Relaxed crystal structures

Ta4CN4 (I4/m), relaxed in r2SCAN:
{"group": "I4/m", "cell": {"a": 7.021, "c": 4.199}, "sites": [["Ta", "8h", 0.1017, 0.7225, 0], ["C", "2a", 0, 0, 0], ["N", "8h", 0.1836, 0.4019, 0]]}

Ta4ON4 (I4/m), relaxed in r2SCAN:
{"group": "I4/m", "cell": {"a": 6.817, "c": 4.298}, "sites": [["Ta", "8h", 0.11, 0.7005, 0], ["O", "2a", 0, 0, 0], ["N", "8h", 0.2005, 0.4063, 0]]}

Ta5C4 (I4/m), relaxed in r2SCAN:
{"group": "I4/m", "cell": {"a": 6.969, "c": 4.483}, "sites": [["Ta", "8h", 0.1941, 0.3936, 0], ["Ta", "2a", 0, 0, 0], ["C", "8h", 0.0979, 0.6991, 0]]}

TaNi4H4 (I4/m), relaxed in PBEsol:
{"group": "I4/m", "cell": {"a": 6.229, "c": 3.471}, "sites": [["Ni", "8h", 0.2003, 0.3876, 0], ["Ta", "2a", 0, 0, 0], ["H", "8h", 0.0786, 0.6766, 0]]}

Ta4RuC4 (I4/m), relaxed in r2SCAN:
{"group": "I4/m", "cell": {"a": 6.979, "c": 4.408}, "sites": [["Ta", "8h", 0.1876, 0.3846, 0], ["Ru", "2a", 0, 0, 0], ["C", "8h", 0.1008, 0.6993, 0]]}

Ta4TcC4 (I4/m), relaxed in r2SCAN:
{"group": "I4/m", "cell": {"a": 6.935, "c": 4.424}, "sites": [["Ta", "8h", 0.1921, 0.3898, 0], ["Tc", "2a", 0, 0, 0], ["C", "8h", 0.0994, 0.6991, 0]]}

Ta4NiC4 (I4/m), relaxed in PBEsol:
{"group": "I4/m", "cell": {"a": 6.966, "c": 4.355}, "sites": [["Ta", "8h", 0.184, 0.382, 0], ["Ni", "2a", 0, 0, 0], ["C", "8h", 0.1, 0.7054, 0]]}

Ta4CrC4 (I4/m), relaxed in r2SCAN:
{"group": "I4/m", "cell": {"a": 7, "c": 4.413}, "sites": [["Ta", "8h", 0.1849, 0.3831, 0], ["Cr", "2a", 0, 0, 0], ["C", "8h", 0.0991, 0.7043, 0]]}

ScTa4C4 (I4/m), relaxed in PBEsol:
{"group": "I4/m", "cell": {"a": 7.098, "c": 4.397}, "sites": [["Ta", "8h", 0.1831, 0.3851, 0], ["Sc", "2a", 0, 0, 0], ["C", "8h", 0.1, 0.6969, 0]]}

LiTa4C4 (I4/m), relaxed in PBEsol:
{"group": "I4/m", "cell": {"a": 7.075, "c": 4.344}, "sites": [["Ta", "8h", 0.1806, 0.3805, 0], ["Li", "2a", 0, 0, 0], ["C", "8h", 0.103, 0.6972, 0]]}

Ta4GaC4 (I4/m), relaxed in PBEsol:
{"group": "I4/m", "cell": {"a": 7.044, "c": 4.371}, "sites": [["Ta", "8h", 0.1862, 0.3876, 0], ["Ga", "2a", 0, 0, 0], ["C", "8h", 0.0988, 0.7009, 0]]}

HfTa4C4 (I4/m), relaxed in r2SCAN:
{"group": "I4/m", "cell": {"a": 7.116, "c": 4.443}, "sites": [["Ta", "8h", 0.1853, 0.3873, 0], ["Hf", "2a", 0, 0, 0], ["C", "8h", 0.0998, 0.6963, 0]]}
